Relaxed surfaces of Ga2Te3 (P42/mnm)

Miller indices refer to the conventional cell with roughly a = 5.9 Å, c = 18.2 Å. A slab's termination, or an adsorbate's site, needn't be the most stable one. Unless it was free, the lattice is the bulk crystal's, which may come from another functional.

A (103) slab (24 Ga and 36 Te atoms), relaxed in r2SCAN+rVV10:
60
Lattice="5.9155 0 0 0 25.4285 0 0 0 24.8591" pbc="T T F"
Te 1.475 9.689 6.545
Te 1.483 22.403 6.545
Te 1.729 5.476 7.046
Te 1.229 18.19 7.046
Te 1.736 1.3 7.164
Te 1.222 14.014 7.164
Ga 0.51 7.634 7.615
Ga 0.323 11.681 7.64
Ga 2.448 20.348 7.615
Ga 2.635 24.395 7.64
Te 4.835 3.592 9.081
Te 4.038 16.306 9.081
Ga 3.273 1.471 9.237
Ga 3.096 5.588 9.24
Ga 5.6 14.186 9.237
Ga 5.777 18.302 9.24
Te 4.439 7.896 9.269
Te 4.314 11.928 9.259
Te 4.434 20.611 9.269
Te 4.559 24.642 9.259
Te 1.606 1.338 11.36
Ga 0.223 3.592 11.381
Ga 0.113 7.77 11.44
Te 1.467 9.965 11.386
Te 1.351 14.052 11.36
Ga 2.735 16.306 11.381
Ga 2.844 20.484 11.44
Te 1.491 22.679 11.386
Te 1.806 5.687 11.567
Te 1.152 18.401 11.567
Te 4.109 12.143 13.292
Te 4.764 24.857 13.292
Ga 5.802 10.059 13.419
Ga 3.071 22.774 13.419
Ga 3.18 1.524 13.478
Te 4.564 3.777 13.499
Te 4.449 7.865 13.473
Ga 5.693 14.238 13.478
Te 4.309 16.492 13.499
Te 4.425 20.579 13.473
Ga 0.315 3.644 15.623
Te 1.601 5.901 15.6
Te 1.477 9.933 15.59
Ga 2.819 12.242 15.619
Ga 2.642 16.358 15.623
Te 1.357 18.616 15.6
Te 1.481 22.647 15.59
Ga 0.139 24.956 15.619
Te 1.878 1.523 15.778
Te 1.08 14.237 15.778
Ga 5.593 6.149 17.219
Ga 5.406 10.195 17.244
Ga 3.28 18.863 17.219
Ga 3.467 22.91 17.244
Te 4.694 3.816 17.695
Te 4.179 16.53 17.695
Te 4.187 12.354 17.813
Te 4.686 25.068 17.813
Te 4.441 8.14 18.314
Te 4.432 20.855 18.314

A (212) slab (40 Ga and 60 Te atoms), relaxed in r2SCAN+rVV10 with the first 36 atoms held:
100
Lattice="13.2274 0 0 2.6455 18.9648 0 0 0 26.9622" pbc="T T F"
Te 4.572 18.221 11.292
Ga 10.582 0.752 11.366
Te 12.553 2.397 11.572
Te 13.893 11.877 11.563
Ga 9.259 13.528 11.786
Te 11.417 15.088 12.082
Te 9.863 5.638 12.193
Ga 11.905 7.324 12.211
Ga 6.614 16.807 12.211
Te 8.656 18.494 12.229
Te 7.102 9.043 12.34
Ga 9.259 10.603 12.636
Te 3.32 2.769 12.85
Te 4.625 12.254 12.859
Ga 5.291 4.415 13.056
Te 13.947 5.91 13.13
Te 15.038 15.425 13.241
Ga 2.645 7.693 13.481
Ga 10.582 17.176 13.481
Te 11.417 9.445 13.721
Te 12.508 18.959 13.832
Ga 5.291 1.49 13.906
Te 7.262 3.136 14.112
Te 8.602 12.615 14.103
Ga 3.968 14.266 14.326
Te 6.126 15.826 14.622
Te 4.572 6.376 14.733
Te 0.719 0.267 14.77
Ga 6.614 8.062 14.751
Ga 14.55 17.545 14.751
Te 1.811 9.781 14.88
Ga 3.968 11.341 15.176
Te 11.257 3.507 15.391
Te 12.562 12.992 15.399
Ga 13.227 5.153 15.597
Te 8.656 6.648 15.67
Te 6.022 16.679 7.131
Te 4.204 7.212 7.241
Ga 15.128 15.975 7.285
Te 0.72 1.069 7.645
Te 11.159 4.685 7.969
Te 2.48 10.873 7.981
Te 12.771 14.123 7.97
Ga 5.978 8.801 8.177
Te 10.139 17.332 8.319
Ga 2.489 2.618 8.473
Te 8.388 8.017 8.553
Te 5.16 11.175 8.723
Ga 7.948 16.188 8.688
Ga 5.379 18.659 8.67
Te 4.669 1.492 8.924
Ga 13.07 5.931 8.932
Ga 14.663 13.03 9.403
Te 3.524 14.572 9.375
Ga 11.92 15.968 9.64
Ga 4.001 6.482 9.684
Te 13.955 17.701 9.748
Te 12.525 8.34 9.771
Te 1.956 4.774 9.877
Te 8.708 2.007 10.129
Te 9.678 11.511 10.247
Ga 1.479 9.845 10.269
Ga 10.658 3.702 10.374
Te 6.058 5.11 10.595
Te 7.145 14.711 10.687
Ga 7.937 6.987 10.898
Ga 2.69 16.421 10.97
Te 3.584 8.613 11.245
Te 9.643 16.256 15.717
Ga 10.537 8.448 15.992
Ga 5.29 17.882 16.064
Te 6.083 10.158 16.276
Te 4.524 0.794 16.367
Ga 13.151 2.203 16.588
Te 3.549 13.359 16.716
Ga 11.748 15.024 16.693
Te 1.874 3.898 16.833
Te 8.626 1.131 17.085
Te 12.5 7.168 17.214
Te 13.93 16.529 17.191
Ga 1.307 8.901 17.323
Ga 9.226 18.388 17.278
Te 9.703 10.297 17.587
Ga 11.792 11.839 17.56
Te 5.913 4.413 18.039
Ga 13.385 18.938 18.03
Te 8.067 13.694 18.239
Ga 7.848 6.21 18.292
Ga 5.279 8.681 18.274
Te 4.839 16.852 18.409
Ga 8.093 3.287 18.49
Te 3.089 7.538 18.644
Ga 7.249 16.069 18.785
Te 12.65 1.219 18.993
Te 13.684 10.746 18.992
Te 10.748 13.996 18.981
Te 9.862 4.835 19.318
Ga 11.327 8.895 19.677
Te 9.023 17.657 19.721
Te 7.205 8.19 19.831

A (101) slab (16 Ga and 24 Te atoms), relaxed in r2SCAN+rVV10:
40
Lattice="5.9155 0 0 0 19.1484 0 0 0 24.7603" pbc="T T F"
Te 4.534 5.142 6.849
Te 4.339 14.716 6.849
Te 1.732 8.267 7.985
Te 1.225 17.842 7.985
Ga 5.585 3.714 8.616
Ga 3.289 13.288 8.616
Ga 3.299 6.377 8.767
Ga 5.574 15.952 8.767
Te 4.251 1.5 9.008
Te 4.622 11.075 9.008
Ga 3.005 9.173 10.026
Ga 5.869 18.747 10.026
Te 1.494 4.638 10.172
Te 1.464 14.212 10.172
Te 4.512 7.267 10.88
Te 4.361 16.841 10.88
Ga 2.846 2.535 11.012
Ga 0.112 12.109 11.012
Te 1.554 0.466 11.995
Te 1.404 10.041 11.995
Te 4.511 3.625 12.765
Te 4.362 13.2 12.765
Ga 5.804 1.557 13.748
Ga 3.069 11.131 13.748
Te 1.403 6.399 13.88
Te 1.555 15.973 13.88
Te 4.421 9.028 14.588
Te 4.452 18.602 14.588
Ga 2.911 4.493 14.734
Ga 0.047 14.067 14.734
Te 1.293 2.591 15.752
Te 1.664 12.166 15.752
Ga 2.617 7.289 15.993
Ga 0.341 16.863 15.993
Ga 2.627 0.378 16.145
Ga 0.331 9.952 16.145
Te 4.183 5.399 16.775
Te 4.69 14.973 16.775
Te 1.381 8.524 17.911
Te 1.577 18.098 17.911

A (312) slab (48 Ga and 72 Te atoms), relaxed in r2SCAN+rVV10 with the first 45 atoms held:
120
Lattice="18.7064 0 0 7.4826 18.5921 0 0 0 27.0744" pbc="T T F"
Te 8.336 17.253 11.534
Te 7.495 1.695 11.705
Te 16.823 1.693 11.693
Te 4.758 4.727 11.864
Te 13.948 4.793 12.184
Te 11.06 8.095 12.21
Ga 9.353 3.374 12.308
Ga 13.094 12.67 12.308
Te 20.74 8.128 12.37
Ga 6.547 6.53 12.615
Ga 15.9 6.53 12.615
Te 8.412 11.181 12.627
Te 17.777 11.176 12.603
Ga 10.289 15.826 12.615
Ga 19.642 15.826 12.615
Ga 9.353 0.39 12.921
Ga 13.094 9.686 12.921
Te 24.155 14.228 12.86
Te 15.129 14.261 13.02
Te 12.241 17.563 13.046
Te 21.431 17.629 13.366
Te 1.883 2.072 13.537
Te 11.211 2.069 13.525
Te 17.853 5.104 13.696
Te 8.336 5.17 14.016
Te 5.449 8.472 14.042
Ga 3.741 3.75 14.141
Ga 7.483 13.046 14.141
Te 15.129 8.505 14.202
Ga 10.289 6.907 14.447
Ga 19.642 6.907 14.447
Te 12.165 11.552 14.435
Ga 14.03 16.203 14.447
Ga 23.383 16.203 14.447
Te 21.506 11.557 14.46
Te 18.543 14.605 14.692
Ga 3.741 0.767 14.754
Ga 7.483 10.063 14.754
Te 9.517 14.637 14.852
Te 25.335 17.94 14.878
Te 15.819 18.005 15.199
Te 5.599 2.446 15.357
Te 14.978 2.448 15.37
Te 12.241 5.48 15.528
Te 2.724 5.546 15.848
Te 6.055 10.076 7.151
Te 21.994 13.39 7.196
Te 10.255 15.99 7.61
Te 18.765 0.775 7.991
Te 15.823 4.199 8.112
Te 3.383 7.01 8.397
Ga 5.171 12.076 8.504
Te 16.965 13.664 8.999
Ga 9.474 17.939 9.099
Ga 1.656 2.3 9.151
Ga 5.224 8.673 9.162
Te 20.073 10.526 9.173
Ga 21.891 14.807 9.234
Te 7.321 13.297 9.344
Ga 12.082 15.545 9.288
Te 14.257 16.761 9.31
Ga 17.551 5.422 9.411
Te 23.527 16.8 9.405
Te 3.8 1.169 9.75
Te 13.169 1.31 9.794
Te 10.115 4.481 10.007
Ga 15.042 3.002 10.318
Te 16.723 7.73 10.331
Te 7.307 7.875 10.519
Te 22.543 10.716 10.512
Ga 18.633 12.465 10.506
Te 19.595 4.367 10.558
Ga 2.885 6.202 10.729
Ga 15.914 15.301 10.711
Te 13.946 10.791 10.762
Ga 6.647 15.33 10.752
Te 11.076 13.854 11.032
Ga 22.456 18.588 11.075
Ga 11.809 5.824 11.205
Ga 18.746 9.288 11.175
Te 17.831 17.136 11.238
Te 20.775 13.843 11.381
Te 18.67 8.956 15.771
Ga 8.767 16.903 15.862
Ga 16.82 4.137 15.981
Te 9.513 8.882 16.038
Ga 20.537 13.404 15.968
Te 16.034 11.894 16.165
Ga 13.951 7.348 16.259
Ga 4.674 7.385 16.331
Te 6.639 11.937 16.309
Ga 17.65 16.467 16.326
Te 13.042 15.14 16.599
Te 19.68 18.245 16.61
Ga 16.774 1.128 16.727
Ga 20.867 10.403 16.735
Te 22.624 14.988 16.693
Te 10.411 18.32 17.073
Te 18.631 2.845 17.261
Te 9.33 2.904 17.339
Te 15.787 5.972 17.644
Ga 15.067 13.814 17.65
Te 6.374 5.875 17.682
Ga 8.49 7.173 17.72
Te 13.013 9.276 17.703
Ga 21.817 17.245 17.67
Ga 17.373 8.041 17.791
Ga 11.488 1.778 17.932
Ga 11.144 4.714 17.939
Ga 14.256 17.4 18.047
Te 3.801 9.017 18.103
Te 19.628 12.272 18.078
Ga 15.181 10.725 18.351
Te 16.792 15.619 18.563
Te 23.453 18.59 18.965
Te 13.087 3.336 19.068
Te 10.243 6.589 19.516
Te 16.94 9.413 19.817
Te 14.173 12.628 19.77
Ga 13.137 7.407 19.857

A (102) slab (24 Ga and 36 Te atoms), relaxed in r2SCAN+rVV10:
60
Lattice="5.9155 0 0 0 21.7173 0 0 0 29.1253" pbc="T T F"
Te 1.217 19.222 7.15
Te 1.405 14.857 7.392
Te 4.513 4.193 7.501
Ga 0.299 17.037 8.075
Te 4.116 0.186 8.619
Te 1.6 10.844 8.752
Ga 5.551 2.378 8.874
Ga 0.413 13.085 8.877
Ga 5.627 19.795 9.17
Te 1.76 6.972 9.414
Ga 3.331 4.96 9.678
Te 4.321 17.607 9.652
Te 4.324 13.688 10.42
Te 1.459 2.871 10.602
Ga 2.748 0.594 10.879
Ga 2.998 11.398 10.859
Te 4.674 9.378 11.128
Te 1.414 20.069 11.249
Ga 3.036 7.333 11.632
Te 4.548 5.254 11.931
Te 1.456 16.083 12.16
Ga 0.014 13.975 12.56
Te 4.459 1.169 12.816
Te 1.679 11.951 13.109
Ga 5.791 20.668 13.32
Ga 0.085 9.859 13.351
Te 4.184 18.592 13.595
Te 1.428 7.611 13.762
Ga 5.838 16.548 14.178
Te 1.509 3.655 14.493
Te 4.467 14.42 14.633
Ga 2.88 1.526 14.947
Te 4.385 10.463 15.363
Te 1.226 21.2 15.531
Ga 3.043 8.215 15.774
Ga 2.833 19.124 15.806
Te 4.637 6.123 16.017
Te 1.501 16.906 16.309
Ga 2.972 4.1 16.566
Te 4.414 1.991 16.966
Te 1.59 12.82 17.195
Ga 0.078 10.741 17.493
Te 4.372 19.723 17.876
Te 1.716 8.696 17.998
Ga 5.706 17.481 18.247
Ga 0.04 6.677 18.266
Te 4.416 15.203 18.523
Te 1.366 4.386 18.705
Ga 0.373 13.115 19.448
Te 1.364 0.468 19.473
Te 4.718 11.102 19.712
Ga 2.669 19.997 19.956
Ga 3.371 4.989 20.249
Ga 2.594 15.696 20.251
Te 4.557 7.23 20.373
Te 1.158 17.888 20.506
Ga 3.257 1.038 21.05
Te 1.555 13.881 21.624
Te 4.363 3.217 21.734
Te 4.174 20.569 21.975

A (321) slab (56 Ga and 84 Te atoms), relaxed in r2SCAN+rVV10 with the first 64 atoms held:
140
Lattice="20.0413 0 0 -8.7302 19.46 0 0 0 28.1357" pbc="T T F"
Te 4.808 6.007 11.501
Te -2.568 14.543 11.576
Te 10.387 15.938 11.644
Te 11.741 5.014 11.719
Te -0.867 3.642 12.021
Ga -0.228 13.384 12.018
Te 4.783 13.387 12.032
Ga 9.793 13.384 12.018
Te 12.133 12.147 12.104
Te 6.401 2.619 12.246
Ga 1.384 2.419 12.29
Ga 11.405 2.419 12.29
Te 13.64 0.978 12.608
Ga 8.637 1.177 12.564
Ga 18.657 1.177 12.564
Ga 1.518 9.672 12.835
Te 6.529 9.669 12.822
Ga 11.539 9.672 12.835
Te -0.822 10.909 12.75
Te -7.863 19.415 12.833
Te -0.43 18.042 13.135
Te 0.924 7.118 13.21
Te 13.879 8.514 13.278
Te 6.503 17.05 13.353
Te 15.625 4.723 13.738
Ga 3.264 5.96 13.653
Te 8.275 5.963 13.666
Ga 13.285 5.96 13.653
Te -6.105 15.678 13.655
Ga -3.854 14.455 13.924
Ga 6.167 14.455 13.924
Te 1.163 14.654 13.88
Te 8.402 13.013 14.242
Ga 3.399 13.213 14.198
Ga 13.419 13.213 14.198
Te 2.67 3.485 14.384
Ga 5.01 2.248 14.47
Te 10.021 2.245 14.456
Ga 15.031 2.248 14.47
Te -4.371 11.99 14.467
Te 3.062 10.618 14.769
Te -4.314 19.154 14.844
Te 17.371 1.089 14.912
Te 9.995 9.626 14.987
Te -2.613 8.253 15.289
Ga -1.974 17.996 15.287
Te 3.037 17.999 15.3
Ga 8.047 17.996 15.287
Te 10.387 16.758 15.372
Te 4.655 7.23 15.515
Ga -0.362 7.03 15.558
Ga 9.659 7.03 15.558
Ga 6.891 5.789 15.832
Ga 16.911 5.789 15.832
Te 11.894 5.589 15.876
Te -2.568 15.521 16.018
Te -0.879 4.566 16.101
Ga -0.228 14.283 16.104
Te 4.783 14.28 16.09
Ga 9.793 14.283 16.104
Te 6.554 3.193 16.403
Te -0.822 11.73 16.479
Te 12.133 13.125 16.546
Te 13.487 2.201 16.621
Te 10.342 14.713 7.094
Te 3.224 15.758 7.301
Te 12.028 10.859 7.705
Ga 10.237 12.557 8.335
Te -7.923 18.346 8.645
Te 4.572 19.437 8.659
Te 13.785 7.326 8.789
Te 6.414 8.724 8.823
Te 7.055 15.797 9.136
Ga 11.541 15.823 9.127
Ga 4.736 16.881 9.066
Te -0.064 17.302 9.119
Ga 11.735 8.889 9.221
Te 15.56 3.553 9.419
Ga 1.751 15.419 9.368
Te -6.13 14.713 9.535
Ga -5.901 17.202 9.541
Te 0.93 13.027 9.784
Te 2.654 2.637 9.954
Ga 13.679 5.007 10.033
Te 8.322 12.342 10.063
Te -4.406 10.959 10.167
Ga 14.893 1.126 10.291
Te 10.024 1.351 10.417
Te 17.331 0.077 10.522
Ga 7.817 9.797 10.623
Te 2.746 9.88 10.598
Ga 4.573 1.367 10.843
Ga 15.119 8.502 10.852
Te -2.628 7.29 11.006
Ga 4.938 8.542 11.021
Ga -2.31 9.797 10.974
Te 10.069 8.329 11.067
Ga -1.652 16.96 11.05
Ga 8.015 17.021 11.125
Te -4.052 18.258 11.051
Te 3.492 16.036 11.409
Te 6.466 10.849 16.73
Te 13.764 9.379 16.961
Ga 11.332 10.644 17.045
Ga 1.575 10.661 16.964
Te 0.881 0.896 17.141
Ga 4.573 19.093 17.114
Te -0.503 19.31 17.088
Ga 11.872 17.849 17.161
Ga 13.746 6.815 17.269
Ga -5.556 19.131 17.259
Ga 1.727 17.831 17.495
Te 0.981 8.137 17.61
Te 6.905 18.025 17.621
Te 8.241 6.918 17.707
Ga 3.371 6.947 17.782
Ga 16.104 1.688 17.905
Te -6.071 16.674 17.943
Te 1.304 15.264 18.043
Ga 4.608 3.13 18.073
Te 15.644 5.486 18.164
Te 8.418 14.403 18.23
Te 2.641 4.518 18.595
Ga -4.517 10.411 18.578
Te -4.302 12.906 18.649
Ga 8.016 11.868 18.669
Ga 5.124 10.511 18.945
Te 2.791 11.763 18.942
Ga -2.171 18.695 18.915
Ga -1.934 11.8 19.009
Te 10.08 10.314 19.188
Te 4.521 0.817 19.34
Te 3.125 18.921 19.307
Te -2.49 9.275 19.495
Te 4.633 8.037 19.751
Ga -0.594 15.033 19.79
Te -2.431 16.694 20.405
Ga 2.018 9.349 20.501
Te 6.52 11.63 20.783
Te -0.607 12.848 20.998

A (321) slab (56 Ga and 84 Te atoms), relaxed in r2SCAN+rVV10 with the first 64 atoms held:
140
Lattice="20.0413 0 0 -8.7302 19.46 0 0 0 28.1357" pbc="T T F"
Te 4.808 6.007 11.501
Te -2.568 14.543 11.576
Te 10.387 15.938 11.644
Te 11.741 5.014 11.719
Te -0.867 3.642 12.021
Ga -0.228 13.384 12.018
Te 4.783 13.387 12.032
Ga 9.793 13.384 12.018
Te 12.133 12.147 12.104
Te 6.401 2.619 12.246
Ga 1.384 2.419 12.29
Ga 11.405 2.419 12.29
Te 13.64 0.978 12.608
Ga 8.637 1.177 12.564
Ga 18.657 1.177 12.564
Ga 1.518 9.672 12.835
Te 6.529 9.669 12.822
Ga 11.539 9.672 12.835
Te -0.822 10.909 12.75
Te -7.863 19.415 12.833
Te -0.43 18.042 13.135
Te 0.924 7.118 13.21
Te 13.879 8.514 13.278
Te 6.503 17.05 13.353
Te 15.625 4.723 13.738
Ga 3.264 5.96 13.653
Te 8.275 5.963 13.666
Ga 13.285 5.96 13.653
Te -6.105 15.678 13.655
Ga -3.854 14.455 13.924
Ga 6.167 14.455 13.924
Te 1.163 14.654 13.88
Te 8.402 13.013 14.242
Ga 3.399 13.213 14.198
Ga 13.419 13.213 14.198
Te 2.67 3.485 14.384
Ga 5.01 2.248 14.47
Te 10.021 2.245 14.456
Ga 15.031 2.248 14.47
Te -4.371 11.99 14.467
Te 3.062 10.618 14.769
Te -4.314 19.154 14.844
Te 17.371 1.089 14.912
Te 9.995 9.626 14.987
Te -2.613 8.253 15.289
Ga -1.974 17.996 15.287
Te 3.037 17.999 15.3
Ga 8.047 17.996 15.287
Te 10.387 16.758 15.372
Te 4.655 7.23 15.515
Ga -0.362 7.03 15.558
Ga 9.659 7.03 15.558
Ga 6.891 5.789 15.832
Ga 16.911 5.789 15.832
Te 11.894 5.589 15.876
Te -2.568 15.521 16.018
Te -0.879 4.566 16.101
Ga -0.228 14.283 16.104
Te 4.783 14.28 16.09
Ga 9.793 14.283 16.104
Te 6.554 3.193 16.403
Te -0.822 11.73 16.479
Te 12.133 13.125 16.546
Te 13.487 2.201 16.621
Te 10.347 14.716 7.096
Te 3.227 15.762 7.304
Te 12.02 10.855 7.699
Ga 10.233 12.556 8.334
Te -7.922 18.348 8.652
Te 4.577 19.442 8.657
Te 13.783 7.328 8.788
Te 6.414 8.726 8.821
Te 7.062 15.808 9.13
Ga 11.54 15.824 9.133
Ga 4.739 16.885 9.07
Te -0.074 17.296 9.111
Ga 11.73 8.887 9.217
Te 15.558 3.555 9.417
Ga 1.752 15.425 9.373
Te -6.13 14.716 9.541
Ga -5.898 17.205 9.545
Te 0.938 13.029 9.787
Te 2.653 2.641 9.955
Ga 13.677 5.01 10.032
Te 8.32 12.346 10.062
Te -4.405 10.959 10.168
Ga 14.894 1.129 10.295
Te 10.026 1.348 10.416
Te 17.333 0.079 10.52
Ga 7.815 9.8 10.623
Te 2.737 9.865 10.589
Ga 4.573 1.37 10.846
Ga 15.116 8.502 10.852
Te -2.63 7.291 11.007
Ga 4.937 8.544 11.019
Ga -2.311 9.797 10.976
Te 10.066 8.331 11.067
Ga -1.65 16.96 11.054
Ga 8.014 17.025 11.131
Te -4.049 18.261 11.051
Te 3.499 16.042 11.409
Te 6.536 10.722 16.734
Te 13.782 9.38 16.944
Ga 11.347 10.635 17.04
Ga 1.58 10.661 16.964
Te 0.884 0.893 17.139
Ga 4.57 19.089 17.109
Te -0.499 19.301 17.09
Ga 11.874 17.846 17.16
Ga 13.748 6.817 17.263
Ga -5.552 19.128 17.26
Ga 1.738 17.823 17.492
Te 0.982 8.134 17.609
Te 6.905 18.02 17.619
Te 8.256 6.891 17.714
Ga 3.366 6.93 17.779
Ga 16.096 1.678 17.906
Te -6.07 16.67 17.938
Te 1.309 15.257 18.042
Ga 4.605 3.119 18.07
Te 15.642 5.484 18.162
Te 8.411 14.354 18.229
Te 2.625 4.497 18.575
Ga -4.515 10.411 18.578
Ga 8.049 11.803 18.649
Te -4.298 12.905 18.656
Ga 5.157 10.442 18.921
Te 2.842 11.742 18.925
Ga -2.168 18.684 18.915
Ga -1.93 11.796 19.009
Te 10.144 10.302 19.208
Te 4.525 0.808 19.342
Te 3.127 18.919 19.307
Te -2.488 9.27 19.49
Te 4.618 7.991 19.768
Ga -0.585 15.025 19.79
Te -2.421 16.686 20.412
Ga 2.025 9.36 20.499
Te 6.545 11.575 20.767
Te -0.584 12.833 20.989

A (310) slab (48 Ga and 72 Te atoms), relaxed in r2SCAN+rVV10 with the first 50 atoms held:
120
Lattice="18.2118 0 0 0 18.7064 0 0 0 27.6813" pbc="T T F"
Te 6.168 11.06 11.888
Te 12.044 11.06 11.888
Te 0 1.883 11.976
Ga 4.553 6.547 11.97
Ga 13.659 6.547 11.97
Te 0 11.211 11.964
Ga 4.553 15.9 11.97
Ga 13.659 15.9 11.97
Te 6.168 2.034 12.052
Te 12.044 2.034 12.052
Te 2.938 17.853 12.742
Te 15.274 17.853 12.742
Ga 1.523 3.741 12.905
Ga 16.689 3.741 12.905
Te 9.106 8.412 12.918
Ga 7.583 13.094 12.905
Ga 10.629 13.094 12.905
Te 9.106 17.777 12.893
Te 2.938 8.336 13.069
Te 15.274 8.336 13.069
Ga 4.553 0.935 13.841
Ga 13.659 0.935 13.841
Te 6.168 5.449 13.759
Te 12.044 5.449 13.759
Te 0 5.599 13.834
Ga 4.553 10.289 13.841
Ga 13.659 10.289 13.841
Te 0 14.978 13.847
Te 6.168 15.129 13.922
Te 12.044 15.129 13.922
Te 2.938 12.241 14.613
Te 15.274 12.241 14.613
Te 9.106 2.8 14.788
Ga 7.583 7.483 14.776
Ga 10.629 7.483 14.776
Te 9.106 12.165 14.763
Ga 1.523 16.836 14.776
Ga 16.689 16.836 14.776
Te 2.938 2.724 14.939
Te 15.274 2.724 14.939
Te 6.168 18.543 15.63
Te 12.044 18.543 15.63
Ga 4.553 4.677 15.711
Ga 13.659 4.677 15.711
Te 0 9.366 15.718
Ga 4.553 14.03 15.711
Ga 13.659 14.03 15.711
Te 0 18.694 15.705
Te 6.168 9.517 15.793
Te 12.044 9.517 15.793
Te 3.429 15.899 6.979
Te 9.099 6.41 7.521
Te 5.97 3.707 8.141
Te 12.318 3.793 8.063
Te 0.107 13.118 8.095
Ga 4.162 6.165 8.187
Ga 14.071 6.395 8.174
Ga 4.143 17.681 8.63
Ga 1.661 15.15 8.674
Te 15.154 10.255 8.921
Te 2.83 1.061 9.035
Te 3.137 10.276 8.963
Te 9.186 0.902 9.219
Ga 10.656 5.504 9.347
Ga 7.515 5.454 9.353
Ga 17.041 14.743 9.495
Te 0.056 16.909 9.808
Te 12.407 16.743 9.892
Te 0.016 7.608 9.972
Te 6.153 16.727 10.002
Ga 4.552 2.734 10.068
Te 6.027 7.513 10.073
Te 12.169 7.536 10.104
Ga 13.38 3.243 10.258
Ga 14.085 11.865 10.487
Ga 4.121 11.969 10.517
Te 15.36 4.819 10.839
Te 2.952 4.729 10.898
Ga 1.597 9.437 10.918
Ga 16.65 9.415 10.934
Ga 10.744 18.423 10.939
Ga 7.591 0.029 11.043
Te 9.104 13.954 11.014
Te 2.825 14.129 11.059
Te 9.125 4.522 11.199
Te 15.373 13.948 11.342
Te 2.854 6.617 16.363
Ga 10.689 1.843 16.56
Ga 7.395 2.033 16.614
Te 15.375 6.433 16.645
Te 9.11 6.621 16.662
Ga 1.571 11.158 16.749
Ga 16.61 11.138 16.765
Te 2.858 15.776 16.82
Te 15.271 15.843 16.781
Te 9.072 16.801 16.94
Ga 14.09 8.606 17.162
Ga 4.129 8.718 17.197
Te 6.288 13.313 17.484
Te 11.895 13.29 17.473
Ga 4.772 17.393 17.491
Ga 13.713 17.851 17.631
Te 12.047 3.814 17.711
Te 18.197 12.963 17.692
Te 5.865 3.777 17.767
Te 18.164 3.67 17.913
Ga 1.156 5.85 18.201
Te 9.049 0.568 18.296
Te 15.501 0.866 18.503
Ga 7.358 15.414 18.618
Ga 10.849 15.402 18.622
Te 3.103 10.35 18.745
Te 15.002 10.352 18.686
Ga 16.552 5.417 19.048
Ga 14.115 2.86 19.053
Te 18.078 7.481 19.584
Te 5.802 17.236 19.741
Te 12.325 17.233 19.67
Te 9.079 14.499 20.291
Te 14.736 4.685 20.697
